Relaxed structures: amorphous Pb35Bi29Si19La17 oxide

A learned potential made each cell by melting and quenching, and DFT then relaxed it at 0 K.

A cell of the glass, with its volume free (Bi11La7O57Pb14Si8), relaxed in r2SCAN+rVV10:
97
Lattice="11.8289 0 0 0 11.8289 0 0 0 11.8289" pbc="T T T"
Pb 5.28 7.699 0.005
O 2.635 1.416 0.148
La 9.329 9.433 0.104
O 0.046 1.695 0.335
Bi 0.05 6.853 0.63
Si 11 3.052 0.785
O 3.341 3.859 0.97
O 9.83 7.129 1.093
O 2.146 8.275 1.119
O 0.049 4.323 1.241
Si 3.111 2.337 1.46
O 7.225 3.584 1.517
O 9.909 11.174 1.691
O 4.542 1.69 1.911
Pb 4.851 11.296 1.997
O 2.622 10.894 2.09
O 10.359 2.431 2.165
La 0.36 0.253 2.612
Bi 8.76 0.999 2.6
O 1.957 2.197 2.604
Bi 9.237 4.588 2.94
Bi 2.131 8.714 3.185
Pb 6.102 3.214 3.412
La 1.294 4.577 3.39
O 0.381 9.903 3.536
O 1.036 6.896 3.558
Pb 7.65 7.59 3.933
O 6.288 0.93 3.998
O 10.213 0.529 4.134
O 8.425 2.936 4.07
O 3.414 4.141 4.193
O 10.826 4.828 4.328
O 7.75 5.457 4.295
O 9.644 7.852 4.777
Pb 3.22 2.021 4.903
O 0.966 0.863 4.964
La 10.041 10.118 5
Pb 4.861 5.688 5.233
Si 6.564 0.604 5.555
O 7.569 11.1 5.618
La 11.388 6.667 5.685
Pb 5.395 9.506 5.83
Pb 1.936 10.564 5.789
Bi 11.105 1.693 5.935
O 1.166 4.787 5.891
O 6.759 7.731 5.968
Pb 8.159 3.978 6.173
O 0.067 9.361 6.32
O 5.194 0.271 6.421
O 7.257 1.763 6.497
O 5.971 4.323 6.638
O 3.2 3.305 6.868
O 3.386 6.005 6.907
O 10.417 11.772 6.881
Si 2.357 4.693 7.002
O 3.601 9.152 7.331
O 9.245 9.495 7.393
O 0.755 1.913 7.697
O 10.479 6.195 7.924
O 6.41 9.831 7.924
O 1.472 11.141 7.888
Bi 8.046 11.302 7.859
La 5.16 2.379 7.951
Pb 7.779 7.899 7.986
Bi 11.288 10.068 8.274
Si 1.662 0.834 8.47
O 1.654 4.98 8.457
O 3.263 1.004 8.628
Bi 2.862 7.625 8.63
O 0.319 8.067 8.701
Pb 11.576 4.002 8.887
La 4.399 10.713 9.028
Bi 5.932 5.426 9.187
Si 10.956 7.07 9.223
O 6.186 0.553 9.381
O 4.338 4.078 9.519
O 4.844 7.36 9.562
O 7.079 3.433 9.81
O 9.721 7.904 9.891
O 1.04 0.637 10.006
Pb 8.822 2.099 10.084
O 2.937 9.311 10.236
O 11.529 6.036 10.381
O 8.078 10.856 10.385
O 1.336 3.231 10.468
Pb 2.719 4.959 10.84
Si 6.777 11.768 10.807
Si 1.306 1.776 11.125
Pb 8.567 6.142 11.321
O 5.921 5.48 11.38
O 9.916 3.407 11.483
O 5.511 10.963 11.451
O 7.352 1.199 11.696
Bi 5.905 3.232 11.747
O 7.426 8.041 11.741
O 11.658 8.921 11.663
Bi 1.692 10.016 11.804

A cell of the glass, with its volume free (Bi13La7O61Pb15Si8), relaxed in r2SCAN+rVV10:
104
Lattice="12.25 0 0 0 12.25 0 0 0 12.25" pbc="T T T"
Si 3.36 10.537 0.314
O 4.146 11.961 0.375
Pb 0.013 10.152 0.462
Si 5.437 8.276 0.689
Pb 8.243 3.925 0.937
Pb 4.273 4.267 1.197
O 2.235 2.712 1.377
O 8.281 6.106 1.495
O 4.667 7.152 1.584
O 8.488 11.765 1.587
O 6.546 8.922 1.686
O 2.77 10.217 1.83
O 0.756 11.94 1.757
O 10.153 2.977 1.927
Bi 12.102 3.875 2.013
Bi 8.664 9.847 2.351
Pb 5.52 12.179 2.479
La 10.676 0.629 2.569
O 4.77 2.167 2.572
O 10.754 10.46 2.639
O 6.579 4.141 2.663
Si 1.934 11.34 2.723
O 3.008 0.205 3.202
La 6.548 6.633 3.223
Pb 2.969 7.186 3.237
O 0.29 2.23 3.299
O 2.019 4.994 3.251
O 7.146 1.612 3.404
Si 6.023 2.797 3.426
Bi 2.52 2.285 3.609
Pb 11.996 8.954 3.703
O 11.814 5.02 3.86
O 1.314 10.57 4.006
O 8.087 10.677 4.239
O 4.543 6.126 4.275
Si 1.056 5.198 4.572
O 9.969 0.829 4.661
Pb 9.623 5.335 4.71
O 6.637 8.513 4.73
O 5.54 3.065 4.953
O 5.509 11.002 4.963
Si 6.834 10.062 5.119
Pb 8.36 2.327 5.24
O 1.252 6.626 5.312
O 7.201 5.816 5.393
O 9.86 7.4 5.505
O 11.383 9.949 5.579
O 1.574 1.202 5.685
O 1.315 4.044 5.701
Bi 11.87 2.455 5.908
Pb 5.213 4.962 6.071
Pb 3.907 8.701 6.296
Bi 1.088 11.443 6.323
La 9.504 11.375 6.328
O 7.339 0.762 6.506
O 10.734 4.539 6.507
Bi 4.954 0.121 6.587
O 7.359 10.09 6.662
La 7.774 7.555 6.8
Bi 11.338 8.195 6.857
O 11.523 0.246 6.987
O 3.473 10.821 7.057
O 9.51 2.158 7.749
La 1.461 6.025 7.73
O 9.664 9.125 7.688
O 2.287 8.213 7.814
O 5.504 8.337 7.822
Pb 2.389 2.199 7.926
O 0.257 2.775 8.018
O 8.363 5.312 8.187
Bi 10.223 4.208 8.516
O 5.759 11.986 8.51
O 1.652 0.124 8.566
Bi 7.732 1.223 8.55
O 3.345 5.259 8.604
O 11.318 6.32 8.701
O 8.807 11.659 8.734
O 0.112 10.034 8.792
Pb 11.73 0.834 9.117
La 6.703 9.951 9.089
Bi 2.193 10.157 9.111
O 6.02 5.623 9.29
O 7.843 7.611 9.363
Si 7.587 5.987 9.468
Pb 4.339 7.13 9.779
Bi 4.515 3.829 9.852
La 10.25 9.717 9.868
O 2.365 3.071 10.228
O 1.124 6.687 10.19
Si 11.719 6.498 10.306
O 8.23 5.52 10.899
O 10.923 7.761 10.953
O 8.117 10.082 11.018
O 11.518 5.086 11.083
O 4.073 5.274 11.282
Pb 1.617 4.929 11.533
O 2.114 10.569 11.525
O 10.773 11.363 11.619
O 6.209 7.58 11.678
Pb 8.636 12.119 11.659
Bi 2.815 1.48 11.942
O 4.6 2.594 11.874
Bi 8.357 7.384 11.987
O 4.412 9.343 12.218

A cell of the glass, with its volume free (Bi13La7O61Pb15Si8), relaxed in r2SCAN+rVV10:
104
Lattice="12.2178 0 0 0 12.2178 0 0 0 12.2178" pbc="T T T"
O 10.235 8.987 0.143
O 2.981 3.736 0.178
Bi 7.164 11.692 0.316
O 7.22 9.449 0.395
O 9.695 4.429 0.707
O 6.486 6.874 0.73
O 5.77 4.109 0.752
Pb 10.834 6.884 0.756
O 2.382 11.296 0.799
Si 10.373 10.409 0.953
Pb 10.42 2.233 1.106
O 0.523 4.201 1.281
O 11.9 10.496 1.511
Pb 2.021 7.675 1.578
Pb 4.285 10.063 1.586
O 3.469 1.483 1.736
O 8.132 2.401 1.701
La 7.682 5.144 1.881
O 9.206 6.983 2.142
O 9.334 10.568 2.228
O 6.366 10.948 2.433
Bi 3.972 3.351 2.482
O 12.083 7.401 2.629
O 2.611 5.719 2.696
Pb 1.882 0.262 2.77
Bi 7.969 9.117 2.992
Si 8.371 2.352 3.312
Bi 0.859 4.835 3.395
O 3.772 11.305 3.367
O 2.024 8.985 3.477
O 9.968 2.075 3.613
Bi 12.029 9.277 3.703
O 2.1 3.11 3.784
O 7.84 3.76 3.93
O 7.754 0.972 3.966
O 4.957 2.056 4.077
O 7.508 6.543 4.168
Pb 9.883 6.517 4.217
O 9.811 8.678 4.308
Bi 5.818 11.849 4.282
Bi 9.504 12.024 4.449
Pb 3.812 6.726 4.692
O 7.83 10.604 4.773
O 5.096 4.519 4.942
O 2.024 0.099 5.347
O 5.257 9.841 5.33
La 2.934 10.156 5.313
Si 5.045 2.918 5.44
O 1.681 6.019 5.379
Bi 6.996 5.218 5.722
O 0.256 8.368 5.716
Pb 1.689 2.185 5.804
Bi 6.907 8.849 6.324
O 9.332 0.584 6.429
O 6.345 2.713 6.414
Si 1.33 7.29 6.377
O 3.788 2.654 6.453
O 5.596 6.743 6.478
O 2.776 8.051 6.531
Pb 9.032 2.737 6.749
Pb 10.357 8.246 7.306
O 0.69 6.84 7.799
O 8.572 9.723 7.797
Pb 11.361 11.61 7.768
Pb 7.572 11.839 7.87
O 5.634 9.026 8.09
Pb 2.589 11.988 8.293
O 4.89 0.001 8.417
O 10.555 2.425 8.548
O 7.462 6.762 8.473
La 5.152 2.287 8.562
Bi 5.327 7 8.619
O 7.992 1.972 8.795
O 11.348 9.529 8.909
O 0.452 0.538 9.198
Bi 0.795 2.595 9.244
O 9.679 12.196 9.215
O 2.858 1.873 9.257
O 10.005 7.04 9.425
Si 9.474 1.593 9.468
Si 8.466 6.595 9.75
O 5.496 4.349 10.025
La 0.287 7.232 9.972
La 5.084 10.451 9.99
O 8.387 5.099 10.333
La 9.323 9.909 10.276
O 7.286 11.119 10.334
O 2.801 11.21 10.361
Pb 10.406 4.327 10.812
O 5.545 1.644 10.919
O 8.044 7.696 10.902
O 5.5 8.201 10.851
O 9.556 2.165 10.981
O 1.191 5.31 11.113
Bi 6.897 3.233 11.305
O 0.848 2.627 11.394
O 1.263 8.68 11.388
Bi 0.951 10.745 11.556
La 3.441 1.089 11.709
Pb 4.423 5.488 11.751
Si 6.751 8.052 11.892
Si 1.388 4.041 12.125
O 9.888 11.485 12.064
O 5.061 11.452 12.2

A cell of the glass, with its volume free (Bi11La7O57Pb14Si8), relaxed in r2SCAN+rVV10:
97
Lattice="12.1999 0 0 0 12.1999 0 0 0 12.1999" pbc="T T T"
Pb 4.531 1.518 0.065
O 11.614 1.683 0.092
O 10.656 4.611 0.237
O 1.594 0.248 0.322
O 6.961 2.31 0.317
O 2.805 10.158 0.699
O 7.643 5.088 0.934
O 5.46 9.672 0.865
Pb 5.713 7.425 1.121
O 7.906 8.019 1.084
O 8.407 11.55 1.222
Si 2.396 11.556 1.452
O 10.261 6.959 1.582
O 3.728 0.089 1.963
O 9.529 2.101 1.961
O 0.784 5.059 1.974
O 9.762 9.47 2.126
Si 9.112 7.954 2.188
La 7.757 3.378 2.518
Pb 11.534 1.37 2.591
Bi 10.971 4.958 2.591
Si 9.053 10.903 2.58
O 1.404 11.153 2.693
O 5.62 2.863 3.135
La 5.484 10.709 3.102
O 3.934 5.282 3.218
O 5.732 7.917 3.3
O 10.23 11.745 3.311
Bi 1.824 6.19 3.452
Bi 3.535 3.235 3.568
O 7.853 10.561 3.632
O 8.74 7.493 3.68
O 3.403 9.668 3.708
Pb 6.172 5.793 3.978
Si 1.903 10.228 3.971
O 11.634 3.24 4.069
O 0.957 8.926 4.148
O 11.789 6.375 4.205
O 5.17 0.147 4.67
Bi 11.233 8.365 4.825
O 8.472 4.181 4.913
O 1.819 4.639 4.905
Bi 4.101 8.072 5.284
O 1.963 11.114 5.324
Bi 6.116 1.935 5.352
La 7.686 8.694 5.392
Pb 9.508 0.054 5.485
O 4.28 3.005 5.531
O 5.542 9.632 5.465
Bi 1.217 1.046 5.654
Bi 12.055 4.277 5.868
O 5.942 6.784 5.946
O 9.341 10.156 6.34
O 11.667 0.083 6.357
Si 8.796 3.708 6.424
O 10.044 2.696 6.542
La 4.271 11.353 6.591
O 11.887 8.173 6.808
O 0.679 2.67 7.042
O 7.358 3.274 7.107
O 3.262 8.992 7.051
O 2.527 0.693 7.334
O 5.429 1.25 7.346
O 8.246 7.746 7.509
O 9.247 4.908 7.56
Pb 1.139 9.784 7.568
Pb 6.931 6.073 7.894
Pb 3.476 2.674 7.95
Pb 7.874 10.818 8.056
O 8.762 0.687 8.214
La 11.078 1.353 8.308
La 10.282 8.288 8.672
Pb 6.996 1.895 8.848
O 4.923 10.753 8.764
Si 9.679 4.669 9.164
Bi 5.044 8.736 9.208
O 10.702 3.427 9.43
O 9.309 10.254 9.526
O 10.363 6.056 9.649
O 0.235 9.045 9.638
Pb 2.921 11.911 9.766
O 3.825 1.67 10.028
O 0.432 0.72 10.092
O 8.322 4.45 10.055
O 6.796 8.805 10.363
O 3.889 8.981 10.953
Pb 0.025 3.694 11.254
O 10.215 8.389 11.32
Pb 6.502 4.216 11.46
O 4.591 11.58 11.499
Si 0.17 0.375 11.642
La 8.339 9.832 11.591
Bi 12.161 9.14 11.678
Bi 9.33 6.195 11.856
O 11.51 11.204 11.885
Si 4.244 10.1 12.073
Pb 8.993 1.267 12.182

A cell of the glass, with its volume free (Bi13La7O61Pb15Si8), relaxed in r2SCAN+rVV10:
104
Lattice="12.1752 0 0 0 12.1752 0 0 0 12.1752" pbc="T T T"
Pb 1.065 3.386 0.233
La 6.528 6.374 0.238
O 3.247 9.702 0.377
Bi 7.603 10.429 0.592
O 10.764 0.41 0.947
O 6.924 8.547 1.286
O 7.679 2.692 1.454
Pb 11.343 10.494 1.748
O 5.242 11.624 1.664
Pb 5.422 2.621 1.815
Pb 9.409 4.604 1.833
O 10.718 6.577 1.799
O 5.304 5.057 1.862
O 2.343 3.654 2.064
Pb 2.896 5.85 2.458
O 7.778 6.035 2.54
Pb 4.473 8.974 2.625
La 9.512 1.315 2.717
Pb 8.782 7.992 2.757
O 0.029 8.229 3.142
O 9.675 11.115 3.071
O 0.596 5.572 3.198
Si 11.607 6.707 3.213
Si 5.774 11.865 3.181
O 7.197 0.463 3.305
Bi 2.428 0.245 3.387
O 0.594 11.238 3.376
O 11.589 2.087 3.563
Bi 6.047 5.205 3.865
O 5.999 10.392 3.888
O 3.117 10.477 3.882
Pb 1.122 3.457 3.975
O 4.705 0.531 4.093
O 2.731 7.865 4.222
O 3.925 5.268 4.447
O 10.562 6.496 4.438
O 5.79 7.304 4.374
Bi 1.233 9.381 4.611
La 8.354 10.8 4.942
O 9.098 1.041 5.148
O 8.128 8.32 5.18
Bi 7.138 1.753 5.428
O 2.143 0.549 5.477
Pb 11.692 0.734 5.493
Si 6.686 7.808 5.691
La 4.496 10.994 5.957
La 3.734 7.11 6.1
O 8.818 3.888 6.176
O 6.765 12.037 6.303
La 9.4 6.19 6.416
O 5.69 8.839 6.454
O 0.399 2.603 6.619
O 6.901 6.453 6.599
Pb 0.655 5.293 6.718
O 2.846 9.375 6.741
O 9.926 10.622 6.667
Bi 2.837 2.103 7.026
O 12.004 8.966 6.997
O 4.264 0.536 7.486
O 7.218 2.441 7.614
Si 10.548 9.422 7.554
Si 8.621 3.328 7.677
O 9.557 8.143 7.735
O 1.881 6.931 7.838
O 11.082 5.346 8.038
O 9.764 2.349 8.297
O 1.8 4.212 8.281
Bi 1.553 8.938 8.334
O 11.624 0.421 8.355
O 4.531 6.825 8.55
Bi 9.573 0.109 8.59
Bi 0.046 2.646 8.696
O 8.449 4.635 8.68
Bi 6.24 5.333 8.732
O 1.867 1.403 8.776
Pb 5.909 0.97 8.855
O 10.594 10.044 9.117
O 4.675 2.818 9.239
Bi 5.563 8.593 9.381
Pb 0.969 11.827 9.815
La 2.594 5.715 9.857
O 7.05 6.939 9.942
O 3.578 9.633 9.902
Bi 9.016 8.682 10.021
Bi 10.474 5.123 10.152
O 10.475 7.24 10.457
O 9.652 0.398 10.723
Si 4.515 3.318 10.785
O 5.341 4.767 10.823
O 2.007 7.811 10.94
O 0.066 1.212 11.061
O 0.362 5.428 11.146
O 6.262 10.349 11.106
O 2.971 3.715 11.15
O 4.64 7.733 11.271
Si 3.31 8.719 11.27
Pb 7.988 2.901 11.42
Si 10.728 1.161 11.69
Pb 4.392 11.55 11.704
O 5.167 2.241 11.812
O 10.222 2.697 11.945
O 8.524 5.094 11.99
O 9.308 9.367 12.049
Pb 12.063 7.503 12.148

A cell of the glass, with its volume free (Bi12La8O61Pb15Si8), relaxed in r2SCAN+rVV10:
104
Lattice="12.256 0 0 0 12.256 0 0 0 12.256" pbc="T T T"
Pb 6.723 2.173 0.281
O 0.559 5.117 0.43
Pb 3.13 3.986 0.596
O 4.962 11.066 0.554
Pb 12.221 0.867 0.807
O 11.33 7.244 0.91
O 11.297 10.983 0.925
O 2.149 0.733 1.515
O 7.098 6.837 1.712
O 10.637 4.433 1.758
Bi 9.483 6.337 1.777
Si 0.017 4.574 1.924
O 6.963 0.725 2.031
O 0.68 3.119 1.99
O 6.577 3.671 2.062
Pb 6.604 10.767 2.094
Pb 2.92 10.95 2.073
Bi 10.575 9.577 2.38
Bi 5.734 5.511 2.583
Pb 1.664 7.709 2.834
O 12.073 0.767 3.011
Pb 9.731 0.953 3.087
O 0.448 5.641 3.052
Pb 5.134 1.412 3.152
O 0.251 9.497 3.186
O 4.913 11.326 3.422
Bi 1.718 1.729 3.5
O 9.934 11.112 3.716
O 2.24 11.877 4.096
O 6.897 5.523 4.365
Pb 8.054 3.513 4.519
O 10.36 7.751 4.488
O 6.475 1.894 4.895
La 0.023 11.345 4.875
O 1.666 7.395 4.982
O 11.035 3.763 5.096
O 10.182 1.166 5.335
La 12.054 6.199 5.314
O 0.52 1.646 5.53
O 4.724 8.513 5.741
La 3.846 10.757 5.651
Si 11.295 2.303 5.791
La 6.67 7.346 5.816
O 4.235 0.932 5.911
Si 9.968 8.497 5.895
O 8.399 8.967 5.928
O 10.844 9.871 6.153
Si 5.793 1.271 6.257
O 1.559 10.541 6.483
O 6.545 12.119 6.664
O 8.278 3.479 6.83
La 8.994 11.453 6.772
Pb 3.163 7.147 6.859
O 10.429 7.458 7.072
Bi 10.072 4.625 7.267
O 5.341 5.777 7.261
O 11.154 2.684 7.399
Bi 2.126 1.198 7.468
O 5.875 2.296 7.529
O 0.147 5.424 7.474
O 11.537 12.082 7.521
O 2.347 3.357 7.593
O 7.686 6.665 8.04
Bi 0.138 10.177 8.094
O 4.298 10.764 8.118
O 8.914 0.803 8.415
Si 6.286 6.003 8.569
O 2.703 8.645 8.676
O 9.072 9.985 8.695
Bi 7.827 2.705 8.781
Pb 6.917 9.125 8.835
La 4.269 3.656 8.94
Pb 5.735 0.043 9.029
O 3.762 1.24 9.045
Bi 0.975 4.309 9.027
Si 3.162 10.134 9.103
Bi 11.056 1.074 9.223
O 1.856 11.114 9.204
O 0.966 1.633 9.266
O 9.59 4.146 9.299
O 2.723 5.55 9.322
O 6.446 4.633 9.432
La 9.885 7.377 9.473
O 5.509 7.068 9.565
O 11.452 11.443 10.183
O 7.983 8.146 10.611
O 6.345 10.51 10.609
O 11.508 6.016 10.671
Bi 3.335 7.142 10.697
O 3.746 10.094 10.656
Pb 2.448 0.882 10.826
O 10.947 8.883 10.777
O 2.981 3.109 10.923
Pb 9.39 10.561 10.868
La 10.203 3.944 11.547
Pb 0.421 9.972 11.571
Si 5.134 10.022 11.567
Bi 6.668 6.781 11.683
O 1.305 7.488 11.732
O 8.742 2.363 11.877
Si 0.015 6.57 11.994
O 4.245 5.692 12.08
O 8.943 5.784 12.094
O 5.302 8.5 12.106
